Relaxed structures: amorphous Si50Y36Al14 oxide

A learned potential made each cell by melting and quenching, and set its density. DFT then relaxed only the atoms.

A cell of the glass (Al4O51Si15Y10), relaxed in r2SCAN:
80
Lattice="10.2765 0 0 0 10.2765 0 0 0 10.2765" pbc="T T T"
O 0.967 9.159 0.13
Al 6.649 3.527 0.3
Y 8.443 7.241 0.384
O 4.917 3.884 0.623
O 2.735 5.211 0.947
O 9.949 1.903 1.013
O 7.21 8.923 1.154
O 0.017 6.817 1.335
Y 1.982 7.578 1.356
Si 4.214 4.918 1.625
O 7.496 2.977 1.693
O 3.089 1.661 1.844
O 4.954 6.271 1.943
Y 1.623 3.379 2.003
O 3.11 9.461 2.03
O 5.454 0.443 2.125
Si 9.002 2.766 2.119
O 9.855 4.126 2.194
O 7.795 6.288 2.256
Si 6.551 9.555 2.452
Si 3.903 0.47 2.596
Al 6.306 6.702 2.938
O 3.825 4.211 3.073
O 5.76 8.358 3.315
Y 9.7 6.161 3.406
O 9.242 1.997 3.528
O 1.443 7.426 3.495
O 7.51 10.128 3.629
O 1.443 4.712 3.873
O 3.961 0.595 4.236
O 1.125 0.673 4.257
Si 2.953 4.727 4.373
O 8.932 7.999 4.422
O 6.215 6.173 4.669
Si 10.024 1.35 4.78
O 3.358 6.241 4.928
Si 2.084 7.347 4.922
Si 8.198 9.316 4.892
Al 2.487 0.132 5.164
O 6.298 3.598 5.198
O 8.592 5.021 5.329
Y 5.152 8.001 5.428
O 2.865 8.694 5.378
O 3.169 3.559 5.453
Si 6.992 4.989 5.526
O 9.128 0.236 5.55
Y 4.913 2.137 5.703
O 0.196 2.527 5.841
O 1.014 6.846 6.032
O 7.023 8.983 6.03
Al 1.875 2.711 6.402
O 2.723 1.194 6.509
O 6.74 5.324 7.145
O 5.989 1.04 7.21
Y 9.683 4.383 7.234
O 1.553 3.982 7.53
Si 0.971 7.158 7.642
O 4.729 8.27 7.56
O 0.85 8.764 7.841
O 4.383 2.927 8.007
O 2.489 6.674 8.166
O 10.097 6.288 8.307
Y 6.773 9.453 8.265
Si 5.379 1.76 8.564
Si 6.431 5.901 8.629
Si 3.895 7.441 8.654
O 7.008 7.372 8.824
O 0.593 0.864 8.948
O 9.437 3.143 8.945
O 4.769 6.006 8.851
Y 3.05 4.334 9.023
O 8.835 9.308 9.12
Si 0.122 9.562 9.09
O 4.697 0.511 9.326
O 6.628 2.286 9.391
Si 0.177 2.252 9.748
O 7.147 5.048 9.792
O 3.507 8.245 9.956
O 1.691 2.84 10.063
Y 2.802 0.233 10.271

A cell of the glass (Al4O49Si14Y10), relaxed in r2SCAN:
77
Lattice="10.1463 0 0 0 10.1463 0 0 0 10.1463" pbc="T T T"
Y 7.003 2.789 0.09
O 2.615 9.117 0.132
Y 9.349 5.408 0.307
O 1.016 1.354 0.676
O 3.168 3.649 0.709
O 1.093 6.858 0.863
Al 1.784 10.096 1.363
O 7.397 4.635 1.488
O 6.124 6.926 1.479
O 7.881 1.438 1.625
O 8.881 7.37 1.766
O 5.284 10.008 1.777
Y 1.621 2.991 2.009
O 0.176 4.65 2.04
Y 7.412 9.269 2.003
Si 0.302 7.55 2.138
O 0.711 9.088 2.24
O 2.882 0.879 2.345
Si 6.43 5.588 2.372
O 4.98 4.935 2.699
Si 4.425 0.736 2.851
O 4.932 2.322 2.895
Si 8.508 1.745 3.096
O 9.941 2.418 3.262
Si 4.528 3.694 3.633
O 0.597 6.836 3.617
O 8.345 0.319 3.809
O 7.567 2.951 3.785
Y 9.395 4.626 3.938
O 7.131 5.936 3.868
O 2.905 3.671 3.991
O 6.975 8.488 4.145
O 4.532 0.15 4.318
O 5.372 3.895 5.019
Si 1.013 7.706 5.001
Si 6.813 7.14 5.064
O 10.135 8.91 5.134
Al 8.434 9.215 5.12
Si 6.811 3.163 5.226
O 2.543 8.079 5.152
O 0.613 3.841 5.506
Si 2.223 3.602 5.561
O 6.428 1.726 5.817
O 5.404 7.02 5.869
O 2.425 2.052 6.039
O 7.89 4.052 6.018
Y 4.158 9.156 5.962
O 0.673 6.547 6.132
O 8.023 7.476 6.091
O 2.96 4.677 6.456
O 8.157 10.111 6.645
Si 6.919 0.918 7.129
Y 9.43 3.347 7.407
Si 2.271 1.47 7.564
Y 4.444 5.699 7.571
O 5.775 10.028 7.621
O 3.004 0.035 7.666
Si 0.929 6.41 7.696
O 0.669 1.605 7.983
O 7.477 2.029 8.154
O 0.158 5.137 8.312
O 2.449 6.633 8.339
Y 8.414 8.563 8.334
O 3.018 2.555 8.494
O 0.325 7.712 8.555
O 5.108 4.171 9.028
O 4.932 7.268 9.155
O 7.574 6.476 9.315
Al 9.948 1.411 9.603
Si 4.026 3.093 9.636
Y 4.674 9.813 9.606
O 9.073 10.088 9.573
O 9.207 3.102 9.699
Al 1.806 7.716 9.655
O 5.001 1.812 10.01
Si 6.305 7.216 9.998
O 6.74 8.803 10.009

A cell of the glass (Al4O49Si14Y10), relaxed in r2SCAN:
77
Lattice="10.1463 0 0 0 10.1463 0 0 0 10.1463" pbc="T T T"
O 2.221 7.379 0.01
Si 5.767 7.544 0.023
Y 8.25 3.348 0.162
O 7.325 7.798 0.417
O 6.777 1.709 0.474
Si 8.467 6.663 0.544
O 4.702 3.468 0.667
Y 0.585 1.059 0.792
Si 5.215 1.914 0.821
O 9.806 7.417 0.839
Y 2.401 4.158 1.045
O 1.88 9.61 1.223
Al 1.187 7.994 1.33
O 7.972 5.324 1.376
O 4.936 7.372 1.41
O 9.187 2.511 2.026
O 4.864 1.245 2.245
O 1.493 2.832 2.442
O 3.342 5.523 2.403
Si 4.386 6.662 2.774
O 1.179 7.399 2.951
O 9.333 9.864 3.081
Si 0.072 2.904 3.242
O 6.576 9.529 3.228
O 8.138 7.38 3.307
Si 8.072 8.949 3.514
Si 5.572 0.62 3.6
Y 7.631 5.389 3.605
O 3.656 7.882 3.709
O 5.539 6.203 3.831
O 9.793 4.333 3.959
O 6.567 1.79 4.19
Si 2.038 7.95 4.152
O 0.352 1.797 4.417
O 4.415 0.238 4.645
O 1.564 9.448 4.65
Al 10.032 0.117 4.767
O 8.424 9.188 5.186
Y 2.646 1.238 5.442
O 2.091 6.917 5.41
Si 6.329 2.534 5.622
O 4.67 2.86 5.557
O 7.088 3.988 5.559
Y 0.645 5.269 5.773
Y 4.479 7.335 5.867
O 2.386 3.823 6.101
O 8.938 6.75 6.225
Si 8.139 8.147 6.444
O 0.106 0.473 6.545
Si 3.939 3.957 6.521
O 4.744 5.347 6.598
O 6.592 7.667 6.578
O 6.596 1.566 6.875
O 9.491 4.375 7.447
Y 7.246 5.36 7.355
O 3.032 0.783 7.501
O 8.494 9.12 7.759
O 3.316 7.594 7.861
Si 9.753 0.125 8.027
O 4.187 3.363 8.045
O 1.166 6.036 8.103
Y 6.717 0.473 8.7
Al 3.299 2.015 8.692
Si 10.067 5.167 8.723
Si 2.572 6.539 8.825
O 6.684 3.922 8.876
O 8.938 1.206 9.012
O 0.778 9.784 9.005
O 8.708 6.041 9.135
Al 5.035 4.519 9.323
O 5.724 6.198 9.265
Y 3.013 9.389 9.316
O 3.319 5.226 9.367
O 5.323 8.877 9.374
O 4.512 1.135 9.691
O 2.092 2.227 9.894
O 0.283 4.338 10.044

A cell of the glass (Al4O49Si14Y10), relaxed in r2SCAN:
77
Lattice="10.1463 0 0 0 10.1463 0 0 0 10.1463" pbc="T T T"
Si 1.981 8.942 0.037
Si 8.48 8.805 0.618
O 4.983 9.723 0.63
O 8.36 4.805 0.667
Y 6.355 6.021 0.736
Al 9.99 1.205 0.959
O 5.131 4.124 0.956
O 8.474 0.188 1.214
O 0.816 4.32 1.205
O 6.972 8.184 1.175
O 9.512 7.854 1.374
O 2.453 8.912 1.542
Si 9.457 4.144 1.771
Si 5.631 8.887 1.843
O 9.098 2.558 1.967
O 4.906 7.42 2.277
O 0.645 0.602 2.439
Si 5.392 3.982 2.613
Y 0.83 8.335 2.848
O 6.653 5.004 2.858
O 9.583 4.988 3.13
O 5.952 9.83 3.097
O 5.529 2.504 3.172
O 4.112 4.929 3.161
Y 7.987 0.842 3.516
Si 4.128 6.558 3.494
O 2.527 6.814 3.581
O 2.423 2.362 3.702
Si 1.403 1.113 3.77
Y 1.72 4.561 4.116
Y 4.373 0.946 4.325
O 2.24 9.947 4.276
O 9.095 9.241 4.374
Y 8.15 5.15 4.737
O 0.182 1.526 4.768
O 8.051 2.711 4.919
O 0.524 7.298 4.905
O 4.663 6.932 4.961
O 10.139 4.096 5.533
Si 9.683 8.379 5.642
Si 9.525 2.614 5.676
O 3.076 4.472 5.835
Y 2.534 8.068 5.779
O 6.565 0.405 5.916
O 4.58 2.287 5.967
O 4.186 9.506 6.096
O 6.649 4.702 6.157
O 8.569 7.467 6.415
O 0.579 9.166 6.645
Si 3.491 3.205 6.748
Y 6.677 2.579 6.902
Y 5.126 5.96 6.93
Si 5.603 9.643 6.865
O 9.244 1.952 7.102
O 2.276 2.359 7.366
O 6.135 8.151 7.354
O 3.016 6.695 7.46
O 4.564 3.815 7.931
Y 0.825 0.876 7.999
Al 7.758 7.675 7.955
O 5.397 0.414 8.256
O 7.396 3.491 8.736
O 9.902 4.714 8.683
O 7.51 6.105 8.796
Si 3.016 6.319 9.041
Si 8.366 4.683 9.117
O 2.994 9.749 9.108
O 8.338 8.749 9.162
O 2.614 4.694 9.428
O 4.608 6.277 9.425
Si 4.36 0.429 9.533
Al 4.17 3.64 9.67
Al 0.972 3.919 9.659
O 1.978 7.354 9.713
O 0.53 2.208 9.789
O 4 1.933 9.929
O 0.616 9.82 9.961

A cell of the glass (Al4O49Si14Y10), relaxed in r2SCAN:
77
Lattice="10.1463 0 0 0 10.1463 0 0 0 10.1463" pbc="T T T"
O 0.8 8.109 0.027
O 9.32 0.053 0.165
Si 4.478 3.105 0.191
Y 2.979 7.386 0.153
O 7.584 7.471 0.244
O 6.482 9.858 0.245
O 1.734 0.393 0.601
O 7.899 2.409 0.682
Si 1.641 4.042 0.76
O 1.535 5.663 0.783
O 4.973 7.729 0.79
Y 9.564 6.73 1.023
Si 6.409 8.378 0.964
O 8.505 4.829 1.175
O 4.792 3.292 1.806
O 2.387 8.504 2.12
Si 2.256 10.134 2.13
O 1.872 3.466 2.229
Y 7.015 3.661 2.193
O 3.669 0.662 2.425
O 6.785 8.586 2.554
O 9.334 8.129 2.943
Al 4.54 1.99 2.992
O 1.181 0.23 3.341
O 6.247 1.925 3.47
Si 7.956 8.6 3.667
O 2.874 6.424 3.881
Y 1.217 7.96 3.925
O 0.311 5.804 3.979
Y 2.096 4.287 4.155
O 5.5 6.085 4.176
O 7.876 4.917 4.309
O 7.983 10.058 4.443
O 3.755 2.616 4.451
O -0.001 3.399 4.739
Al 6.678 1.072 4.941
Si 9.469 4.872 4.859
O 7.612 7.502 4.852
Si 6.884 6.074 5.021
Si 4.057 6.326 4.957
Y 0.144 1.068 5.09
O 3.727 4.961 5.746
O 5.065 0.735 5.773
Si 3.751 1.757 5.846
O 0.626 9.095 5.758
O 7.549 2.154 5.999
O 4.069 7.609 5.965
O 2.172 1.401 6.052
O 9.398 5.513 6.364
O 6.556 5.715 6.563
O 9.818 1.77 7.222
O 4.011 2.497 7.294
Si 0.385 8.622 7.293
O 1.093 7.118 7.437
Si 8.258 2.17 7.462
O 1.346 4.424 7.535
Y 4.912 4.54 7.584
Si 0.328 5.655 7.639
Si 4.38 7.783 7.581
O 8.98 8.464 7.614
O 5.914 8.327 7.72
Y 1.643 2.39 8.141
Y 7.632 7.027 8.176
O 8.203 3.54 8.305
O 0.969 9.822 8.306
Y 5.25 0.3 8.418
O 7.42 1.074 8.368
O 4.098 6.396 8.377
O 3.562 8.92 8.399
O 9.49 5.77 8.95
O 5.523 4.083 9.618
O 4.506 1.587 9.894
O 2.937 3.614 9.943
Al 8.853 3.767 9.936
Si 0.61 9.679 9.913
O 0.442 3.31 10.032
Al 7.817 0.815 10.099

A cell of the glass (Al4O49Si14Y10), relaxed in r2SCAN:
77
Lattice="10.1463 0 0 0 10.1463 0 0 0 10.1463" pbc="T T T"
O 2.843 4.793 0.2
O 2.059 9.462 0.239
O 2.032 2.166 0.298
O 9.509 1.104 0.357
Y 6.342 7.887 0.372
O 6.946 1.91 0.829
O 4.469 2.795 0.944
Si 2.934 3.348 1.01
Y 1.893 7.417 1.091
O 9.276 5.037 1.294
O 4.223 7.728 1.322
O 4.788 0.024 1.408
Y 0.963 0.366 1.764
Al 5.507 1.611 1.795
O 0.07 8.454 1.872
O 7.588 8.159 2.115
Si 4.097 8.968 2.388
O 2.386 3.557 2.501
Si 8.752 5.024 2.822
O 2.577 9.279 2.754
O 7.174 4.761 2.936
Si 8.992 8.045 2.854
O 4.323 5.185 3.085
O 1.838 6.137 3.062
O 5.429 1.631 3.464
Si 2.796 4.87 3.457
O 9.17 6.515 3.457
O 9.652 4.098 3.83
O 4.909 8.592 3.756
O 0.117 1.238 3.992
Al 5.783 4.972 3.967
O 9.293 8.906 4.22
O 7.674 2.318 4.596
Al 9.341 2.606 4.743
Si 6.113 2.169 4.81
O 2.438 4.506 5.008
O 6.043 6.383 4.971
Si 10.01 10.114 5.019
O 5.397 3.641 5.096
Y 0.634 5.916 5.126
Si 5.275 7.818 5.111
O 1.343 9.722 5.634
O 5.669 1.319 6.101
O 3.989 7.387 6.096
O 6.309 8.586 6.061
O 9.078 0.499 6.193
O 8.862 5.623 6.342
O 9.67 3.119 6.467
Y 3.864 2.945 6.714
O 0.771 7.238 6.813
Y 7.247 0.036 7.207
Si 8.728 4.255 7.168
Y 6.94 6.572 7.195
Si 1.687 9.849 7.206
O 7.129 4.177 7.379
O 2.048 1.246 7.622
Si 3.831 7.69 7.689
O 8.432 8.077 7.69
O 3.107 9.166 7.727
O 2.097 3.95 7.977
Si 10.011 7.839 8.001
O 4.555 4.664 8.174
O 0.481 9.376 8.176
O 4.797 1.984 8.464
O 2.882 6.633 8.531
O 5.239 7.806 8.466
O 7.982 1.86 8.615
Y 0.379 2.365 8.66
O 9.379 4.33 8.708
Si 3.058 5.009 8.712
Y 6.205 3.407 9.203
O 0.009 6.977 9.423
Y 3.534 0.576 9.535
O 7.308 6.084 9.558
O 7.225 9.773 9.637
Al 9.006 5.678 9.854
Si 7.962 1.021 10.029
